Relaxed surfaces of Ag2Ge13O24 (P21/c)

Miller indices refer to the conventional cell with roughly a = 34.9 Å, b = 4.4 Å, c = 5.3 Å, beta = 92.0°. A slab's termination, or an adsorbate's site, needn't be the most stable one. Unless it was free, the lattice is the bulk crystal's, which may come from another functional.

A (110) slab (12 Ag, 78 Ge and 144 O atoms), relaxed in r2SCAN with the first 104 atoms held:
234
Lattice="5.3055 0 0 -1.3176 35.1564 0 0 0 28.7479" pbc="T T F"
Ge 1.922 27.18 11.433
O 4.157 0.01 11.576
O 2.595 21.562 11.618
O 4.649 4.838 11.699
Ge 2.567 11.353 11.668
Ge 3.495 29.562 11.734
O 0.423 2.394 11.877
Ge 4.234 13.761 11.938
O 4.155 23.954 11.898
O 0.915 7.223 12
O -0.058 21.508 12.043
Ge -0.238 31.944 12.035
O 1.996 4.777 12.178
O 0.42 26.335 12.193
O 2.485 9.602 12.306
Ge 1.335 34.326 12.337
O 1.503 23.894 12.367
O 3.568 7.162 12.48
O 1.992 28.719 12.496
Ge 4.226 1.552 12.638
O 4.046 11.988 12.63
Ge -0.246 19.736 12.735
O 3.073 26.274 12.674
O -0.168 9.543 12.775
O 3.564 31.103 12.797
Ge 0.493 3.934 12.94
Ge 1.421 22.144 13.006
O -0.661 28.658 12.975
O 1.393 11.934 13.056
O -0.169 33.487 13.098
Ge 2.066 6.316 13.24
Ag 1.35 16.021 13.329
Ge 3.002 24.52 13.324
O 0.912 31.042 13.277
O 2.721 0.715 13.399
Ag 4.003 16.015 13.383
Ge 3.639 8.699 13.546
O 1.344 20.343 13.612
Ge -0.731 26.904 13.621
O 2.484 33.426 13.578
O 4.293 3.099 13.7
Ge -0.086 11.079 13.83
O 0.068 0.654 13.88
Ge 0.842 29.286 13.923
O 0.56 5.483 14.001
O 2.929 22.746 13.968
O 1.64 3.038 14.182
Ge 1.582 13.479 14.167
O 3.997 20.27 14.184
Ge 2.415 31.668 14.224
O 2.133 7.867 14.304
O -0.798 25.137 14.265
O 0.276 22.687 14.438
O 3.213 5.422 14.484
Ge 3.988 34.05 14.525
O 3.712 10.256 14.611
O 0.775 27.521 14.565
O 1.855 25.076 14.745
Ge 1.573 1.275 14.826
O 4.785 7.806 14.784
O -0.009 12.673 14.865
Ge 2.406 19.464 14.883
O 2.348 29.905 14.867
O 3.428 27.46 15.048
Ge 3.146 3.658 15.126
O 1.059 10.197 15.082
Ge 4.074 21.864 15.22
O 3.92 32.29 15.169
O -0.305 29.845 15.349
Ge 4.719 6.039 15.428
O 2.644 12.601 15.437
Ge 0.349 24.245 15.503
O 0.186 34.673 15.471
Ge 0.986 8.423 15.726
Ag -0.015 16.929 15.667
Ag 2.638 16.922 15.72
O 1.267 32.229 15.65
O 3.076 1.901 15.772
Ge 1.922 26.627 15.809
Ge 2.567 10.799 16.043
O 2.595 21.009 15.994
O 2.839 34.613 15.951
O 4.649 4.285 16.074
Ge 3.495 29.009 16.109
O 0.423 1.84 16.253
Ge 4.234 13.207 16.314
O 4.155 23.4 16.274
O 0.915 6.669 16.375
O -0.058 20.955 16.419
Ge -0.238 31.391 16.411
O 1.996 4.224 16.554
O 0.42 25.781 16.569
O 2.485 9.049 16.682
O 1.503 23.341 16.743
Ge 1.335 33.773 16.712
O 3.568 6.609 16.856
O 1.992 28.166 16.871
Ge 4.226 0.999 17.014
O 4.046 11.435 17.006
O 3.073 25.72 17.05
Ge -0.246 19.183 17.111
O -0.168 8.989 17.151
O 3.564 30.55 17.172
Ge 0.493 3.381 17.315
O 3.84 0.776 7.137
O 0.257 3.119 7.405
O 0.105 22.278 7.536
O 1.797 5.466 7.714
O 1.761 24.479 7.864
O 3.331 7.81 8.01
Ge -0.127 20.552 8.062
O 3.307 26.759 8.181
Ge 1.398 35.029 8.21
Ge 4.35 2.127 8.277
O 4.869 10.124 8.296
O -0.466 29.107 8.472
O -0.122 34.23 8.478
Ge 0.585 4.46 8.576
O 1.186 12.34 8.561
Ge 1.364 22.906 8.622
O 1.163 31.431 8.743
Ge 2.126 6.804 8.873
O 1.558 21.024 9.004
Ge 2.974 25.174 8.979
O 2.713 1.425 9.129
Ag 4.117 17.115 9.098
O 2.558 33.894 9.069
Ge 3.665 9.141 9.176
O 4.202 3.748 9.268
Ge -0.794 27.515 9.263
O 0.073 1.241 9.514
Ge -0.063 11.44 9.46
Ag 1.458 16.279 9.485
O 3.053 23.327 9.517
Ge 0.757 29.853 9.548
O 0.447 6.109 9.569
Ge 1.471 13.787 9.598
O 4.125 20.887 9.762
O -0.668 25.67 9.827
O 1.601 3.626 9.858
O 2.004 8.466 9.874
Ge 2.315 32.177 9.9
Ge -1.194 34.552 9.982
O 0.347 23.264 10.108
O 0.888 28.032 10.113
O 3.168 5.992 10.151
O 3.576 10.824 10.176
Ge 2.483 20.129 10.329
O -0.17 13.176 10.397
O 1.907 25.632 10.408
Ge 1.569 1.855 10.518
O 4.73 8.357 10.452
O 2.429 30.387 10.456
O 3.962 32.769 10.639
O 3.474 28.001 10.702
Ge 3.151 4.221 10.761
O 0.995 10.717 10.76
Ge 4.083 22.423 10.812
O -0.275 30.388 10.982
O 1.52 0.046 11.065
Ge 4.72 6.594 11.06
O 2.559 13.139 11.059
Ge 0.35 24.801 11.145
O 1.254 32.775 11.258
O 3.072 2.486 11.442
Ge 0.986 8.967 11.366
Ag 0.068 17.58 11.443
Ag 2.706 17.725 11.484
O -0.656 28.077 17.306
Ge 1.43 21.565 17.397
O 1.387 11.349 17.492
O -0.156 32.944 17.49
Ge 2.064 5.762 17.609
Ag 1.283 15.195 17.565
Ag 3.922 15.366 17.601
Ge 2.995 23.971 17.678
O 0.896 30.518 17.681
O 2.691 0.177 17.767
Ge 3.636 8.137 17.906
O 4.249 2.567 18.047
O 1.431 19.788 17.993
Ge -0.733 26.341 17.985
O 2.444 32.952 18.105
Ge 0.848 28.71 18.228
O 5.293 0.182 18.293
O 0.51 4.941 18.341
Ge -0.108 10.508 18.26
O 2.994 22.218 18.291
O 1.531 2.54 18.637
O 2.073 7.308 18.637
O -0.75 24.579 18.597
O 4.159 19.76 18.657
Ge 1.488 12.794 18.754
Ge 2.296 31.172 18.762
Ge -1.213 33.551 18.849
O 3.093 4.905 18.926
O 3.626 9.673 18.945
O 0.412 22.107 18.878
O 0.818 26.944 18.889
Ge 1.667 0.722 19.202
O 4.649 7.265 19.219
O 1.978 24.466 19.178
O 2.346 29.329 19.232
O -0.162 12.044 19.313
Ge 3.224 3.066 19.489
Ge 2.522 19.139 19.462
O 3.525 26.826 19.48
O 0.916 9.598 19.558
Ag 2.526 16.647 19.564
Ge 4.048 21.492 19.593
O -0.293 29.147 19.618
O 3.85 31.833 19.677
Ge 4.766 5.414 19.777
Ge 0.315 23.791 19.871
Ag -0.133 15.81 19.953
O -0.058 34.3 20.005
Ge 1.007 7.75 20.073
O 2.409 11.901 20.083
Ge 1.845 26.126 20.173
O 2.892 1.474 20.278
O 1.227 31.498 20.267
Ge 2.612 10.015 20.443
O 2.799 20.592 20.493
Ge 3.381 28.453 20.47
Ge -0.293 30.703 20.535
O 4.435 3.827 20.57
O 4.419 22.809 20.754
O 0.665 6.166 20.864
Ge 4.1 12.368 21.016
O 0.64 25.127 21.036
O 2.229 8.434 21.187
O 2.171 27.467 21.345
O 3.875 10.637 21.529
O 3.891 29.803 21.611

A (110) slab (12 Ag, 78 Ge and 144 O atoms), relaxed in r2SCAN with the first 135 atoms held:
234
Lattice="5.3055 0 0 -1.3176 35.1564 0 0 0 30.3487" pbc="T T F"
O 1.64 3.038 11.574
Ge 1.582 13.479 11.558
O 3.997 20.27 11.576
Ge 2.415 31.668 11.615
O 2.133 7.867 11.696
O -0.798 25.137 11.657
O 0.276 22.687 11.83
O 3.213 5.422 11.876
Ge 3.988 34.05 11.916
O 3.712 10.256 12.003
O 0.775 27.521 11.957
O 1.855 25.076 12.137
Ge 1.573 1.275 12.217
O 4.785 7.806 12.176
O -0.009 12.673 12.257
Ge 2.406 19.464 12.274
O 2.348 29.905 12.259
O 3.428 27.46 12.44
Ge 3.146 3.658 12.518
O 1.059 10.197 12.473
Ge 4.074 21.864 12.611
O 3.92 32.29 12.561
O -0.305 29.845 12.741
Ge 4.719 6.039 12.82
O 2.644 12.601 12.829
Ge 0.349 24.245 12.895
O 0.186 34.673 12.862
O 1.267 32.229 13.042
Ge 0.986 8.423 13.117
Ag -0.015 16.929 13.058
Ag 2.638 16.922 13.112
O 3.076 1.901 13.164
Ge 1.922 26.627 13.201
O 2.839 34.613 13.343
Ge 2.567 10.799 13.435
O 2.595 21.009 13.385
O 4.649 4.285 13.466
Ge 3.495 29.009 13.501
O 0.423 1.84 13.644
Ge 4.234 13.207 13.706
O 4.155 23.4 13.665
O 0.915 6.669 13.767
O -0.058 20.955 13.811
Ge -0.238 31.391 13.803
O 1.996 4.224 13.945
O 0.42 25.781 13.961
O 2.485 9.049 14.073
O 1.503 23.341 14.135
Ge 1.335 33.773 14.104
O 3.568 6.609 14.247
O 1.992 28.166 14.263
Ge 4.226 0.999 14.406
O 4.046 11.435 14.397
O 3.073 25.72 14.441
O -0.168 8.989 14.543
Ge -0.246 19.183 14.502
O 3.564 30.55 14.564
Ge 0.493 3.381 14.707
O -0.661 28.105 14.742
O 1.393 11.381 14.823
Ge 1.421 21.59 14.773
O -0.169 32.934 14.865
Ge 2.066 5.763 15.008
O 0.912 30.489 15.044
Ag 1.35 15.468 15.096
Ag 4.003 15.461 15.15
Ge 3.002 23.967 15.091
O 2.721 0.161 15.166
Ge 3.639 8.145 15.313
O 2.484 32.873 15.346
O 1.344 19.789 15.38
Ge -0.731 26.35 15.388
O 4.293 2.545 15.468
O 0.068 0.1 15.648
Ge -0.086 10.526 15.597
O 2.929 22.193 15.735
Ge 0.842 28.732 15.69
O 0.56 4.93 15.769
O 1.64 2.484 15.949
Ge 1.582 12.925 15.934
O 3.997 19.717 15.951
O -0.798 24.583 16.032
Ge 2.415 31.114 15.991
O 2.133 7.314 16.071
O 0.276 22.133 16.206
O 3.213 4.869 16.251
O 0.775 26.968 16.333
Ge 3.988 33.497 16.292
O 3.712 9.703 16.378
O 1.855 24.523 16.512
Ge 1.573 0.722 16.593
O 4.785 7.253 16.551
O -0.009 12.12 16.633
Ge 2.406 18.911 16.65
O 2.348 29.352 16.635
O 1.059 9.644 16.849
O 3.428 26.907 16.815
Ge 3.146 3.104 16.894
O 3.92 31.736 16.936
Ge 4.074 21.311 16.987
O -0.305 29.291 17.116
Ge 4.719 5.486 17.196
O 2.644 12.047 17.204
O 0.186 34.12 17.238
Ge 0.349 23.691 17.271
Ag -0.015 16.375 17.434
O 1.267 31.675 17.418
O 3.076 1.348 17.54
Ge 0.986 7.87 17.493
Ag 2.638 16.368 17.487
Ge 1.922 26.074 17.576
O 2.839 34.059 17.719
O 4.649 3.731 17.842
Ge 2.567 10.246 17.811
O 2.595 20.456 17.761
Ge 3.495 28.456 17.877
O 0.423 1.287 18.02
O 4.155 22.847 18.041
O 0.915 6.116 18.143
Ge 4.234 12.654 18.081
O -0.058 20.402 18.186
Ge -0.238 30.838 18.178
O 1.996 3.671 18.321
O 0.42 25.228 18.336
O 2.485 8.495 18.449
O 1.503 22.788 18.51
Ge 1.335 33.22 18.48
O 3.568 6.055 18.623
O 1.992 27.612 18.639
Ge 4.226 0.445 18.781
O 4.046 10.881 18.773
O 3.073 25.167 18.817
O -0.168 8.436 18.918
Ge -0.246 18.629 18.878
O 3.564 29.996 18.94
O 3.379 22.45 6.698
Ge 1.724 21.769 7.052
O 0.429 23.418 7.51
O 1.73 25.912 7.69
O 3.281 28.256 7.992
Ag 0.129 16.462 8.348
Ge 4.16 22.625 8.26
O -0.467 30.616 8.288
Ag 2.777 16.125 8.381
Ge 0.564 24.885 8.588
O 1.095 32.979 8.588
O 3.978 0.191 8.886
O 2.511 21.781 8.869
Ge 2.066 27.242 8.856
Ge 3.621 29.594 9.143
O 0.233 2.566 9.18
O 4.119 24.195 9.175
O -0.115 21.574 9.365
Ge -0.127 31.957 9.44
O 1.808 4.933 9.475
O 0.351 26.477 9.552
Ge 1.439 34.322 9.74
O 3.369 7.321 9.756
O 1.895 28.838 9.839
O 1.502 23.983 9.852
Ge 4.323 1.537 10.039
O -0.357 9.672 10.046
Ge -0.287 19.69 10.081
O 3.051 26.339 10.121
O 3.458 31.203 10.134
Ge 0.589 3.907 10.337
O 1.288 12.03 10.394
Ge 1.441 22.127 10.364
O -0.693 28.711 10.415
O -0.278 33.576 10.434
Ge 2.174 6.276 10.626
O 2.617 0.788 10.738
Ag 4.046 16.815 10.661
Ge 3.022 24.542 10.742
O 0.871 31.082 10.713
Ag 1.367 15.914 10.768
Ge 3.74 8.653 10.931
O 1.344 20.35 10.925
Ge -0.72 26.923 11.023
O 2.444 33.456 11.011
O 4.207 3.164 11.05
Ge 0.055 11.008 11.189
O 0.03 0.679 11.31
O 0.479 5.541 11.349
O 2.964 22.75 11.313
Ge 0.849 29.295 11.324
Ge 0.493 2.824 19.077
Ge 1.542 20.95 19.161
O -0.746 27.594 19.174
O -0.215 32.405 19.211
O 1.377 10.835 19.268
Ag 1.38 14.628 19.3
Ge 2.061 5.204 19.378
Ag 4.021 14.99 19.435
Ge 3.099 23.349 19.461
O 0.823 29.985 19.469
O 1.353 34.787 19.508
Ge 3.636 7.58 19.675
O 4.24 2.009 19.806
Ge -0.64 25.734 19.758
O 2.371 32.368 19.784
O 1.16 19.322 19.878
Ge -0.119 9.963 20.025
Ge 0.917 28.128 20.05
O 0.5 4.382 20.103
O 3.934 34.752 20.093
O 2.737 21.759 20.262
Ge 2.488 30.508 20.349
O 1.516 1.97 20.391
O 2.065 6.752 20.402
Ge 1.442 12.262 20.547
O 4.307 24.145 20.558
Ge 4.051 32.889 20.648
O 3.08 4.34 20.69
O 3.616 9.119 20.712
O 0.579 26.529 20.832
Ge 1.629 0.104 20.947
O 4.638 6.705 20.988
O -0.19 11.503 21.086
O 2.129 28.918 21.135
Ge 3.191 2.469 21.244
O 0.9 9.047 21.318
O 3.702 31.297 21.431
Ge 4.745 4.825 21.54
O -0.035 33.668 21.728
Ge 0.985 7.171 21.834
O 2.385 11.356 21.837
O 2.845 0.878 22.027
Ge 2.577 9.45 22.195
O 4.404 3.235 22.325
O 0.643 5.583 22.624
Ge 4.051 11.808 22.812
O 2.196 7.869 22.946
O 3.819 10.076 23.3

A (10-1) slab (8 Ag, 52 Ge and 96 O atoms), relaxed in r2SCAN with the first 60 atoms held:
156
Lattice="4.4105 0 0 0 35.1059 0 0 0 25.128" pbc="T T F"
Ag 1.076 18.219 10.617
O 3.545 23.775 10.959
O 3.065 28.612 11.01
O 3.066 3.168 11.125
Ge 2.226 20.594 11.121
O 1.317 22.277 11.124
Ge 4.407 25.451 11.077
Ge 2.206 30.279 11.133
O 3.55 33.443 11.067
Ge 0 0 11.189
Ge 2.205 4.827 11.245
O 3.55 7.999 11.182
O 0.86 27.107 11.195
O 0.86 1.663 11.31
Ge 0.004 9.655 11.3
O 3.093 12.829 11.254
Ge 2.185 14.512 11.256
O 1.345 31.938 11.253
O 1.346 6.494 11.368
O 0.865 11.331 11.418
Ag 3.335 16.887 11.761
O 3.596 21.181 12.258
O 3.066 26.046 12.299
O 3.066 0.602 12.414
Ge 0.013 22.889 12.376
Ge 2.205 27.715 12.423
O 3.551 30.877 12.356
Ge 2.205 2.263 12.534
O 3.549 5.433 12.471
O 3.071 10.26 12.53
O 0.866 24.545 12.483
O 1.344 29.372 12.542
Ge 0 32.542 12.479
Ge 0 7.09 12.59
Ge 2.218 11.915 12.637
O 0.86 34.202 12.599
O 1.345 3.927 12.657
O 0.861 8.759 12.714
O 1.391 13.624 12.755
Ag 1.13 17.918 13.252
O 3.071 23.473 13.595
O 3.551 28.311 13.645
Ge 2.209 25.15 13.713
O 3.065 33.142 13.703
O 3.55 2.867 13.76
O 3.066 7.698 13.818
Ge 4.39 20.293 13.757
O 0.888 21.975 13.76
O 1.345 26.805 13.831
Ge 4.41 29.978 13.769
Ge 2.205 34.805 13.824
O 1.345 1.361 13.946
Ge 0.001 4.526 13.88
Ge 2.201 9.354 13.936
O 3.522 12.528 13.889
Ge 0.02 14.21 13.892
O 0.861 31.636 13.888
O 0.859 6.192 14.003
O 1.34 11.03 14.054
Ag 3.281 16.586 14.396
O 3.89 6.054 7.125
O 2.874 10.876 7.142
O 1.334 13.782 7.07
O 0.987 9.028 7.215
Ge 2.216 12.419 7.644
Ge 0.104 7.628 7.66
Ag 1.138 18.876 7.991
Ge 4.22 21.174 8.102
O 2.871 24.227 8.236
Ge 0.268 14.711 8.328
O 3.805 29.05 8.26
O 2.824 33.877 8.325
O 3.697 3.47 8.396
O 0.99 22.406 8.422
O 1.264 27.17 8.374
O 0.952 32.008 8.427
O 1.25 1.712 8.478
Ge 2.114 9.863 8.497
O 3.117 8.273 8.582
O 3.508 13.155 8.629
Ge 4.295 5.102 8.67
Ge 2.159 25.746 8.746
O 1.047 6.653 8.818
O 1.19 11.503 8.796
Ge 0.052 30.594 8.792
Ge 2.172 0.323 8.855
Ag 3.326 17.517 9.021
O 3.116 21.475 9.634
Ge 2.15 23.124 9.627
Ge 0.1 27.979 9.639
O 3.53 26.399 9.695
O 3.085 31.22 9.742
Ge 2.12 32.822 9.703
O 3.538 0.94 9.817
Ge 0.105 2.562 9.759
O 0.981 4.219 9.947
O 3.142 5.771 9.898
O 3.49 10.545 9.886
O 1.239 24.785 9.928
Ge 2.228 7.405 10.045
O 1.302 9.017 10.003
Ge 4.362 12.192 10.043
O 0.899 13.871 9.996
O 0.982 29.612 9.962
O 1.232 34.44 10.023
O 3.1 20.923 15.008
Ge 2.155 22.611 14.969
O 3.511 25.802 14.997
Ge 0.06 27.447 14.996
O 3.5 0.335 15.12
Ge 0.018 1.942 15.089
O 3.453 10.023 15.078
O 1.282 24.25 15.115
O 3.113 30.634 15.059
Ge 2.152 32.268 15.059
O 0.936 3.58 15.228
O 3.187 5.135 15.178
O 0.94 29.085 15.162
O 1.269 33.915 15.229
O 1.335 8.41 15.302
Ge 2.329 6.806 15.386
Ge 4.355 11.675 15.387
O 0.911 13.331 15.375
Ag 1.122 17.297 15.995
O 3.393 23.288 16.205
O 3.251 28.128 16.224
O 3.249 2.695 16.309
Ge 4.383 9.056 16.258
O 3.369 32.959 16.29
O 1.3 21.638 16.377
O 0.914 26.501 16.414
O 0.904 1.062 16.55
Ge 2.089 4.251 16.456
Ge 4.302 24.94 16.494
O 1.302 31.32 16.483
O 3.469 7.657 16.647
O 3.2 12.412 16.59
Ge 2.32 29.741 16.556
Ge 4.312 34.564 16.633
O 1.502 5.885 16.737
Ge 2.471 20.092 16.682
O 0.67 10.586 16.769
Ge 2.013 13.635 16.903
Ag 3.346 15.934 17.023
Ge 0.011 22.383 17.363
Ge 2.284 27.14 17.361
Ge 4.334 31.957 17.418
Ge 2.304 1.713 17.463
O 3.183 25.743 17.788
O 3.44 30.558 17.848
O 3.183 0.308 17.907
O 3.539 21.017 17.935
O 0.669 23.924 17.851
O 1.609 28.668 17.91
O 1.679 3.289 17.995
O 0.596 33.489 17.98
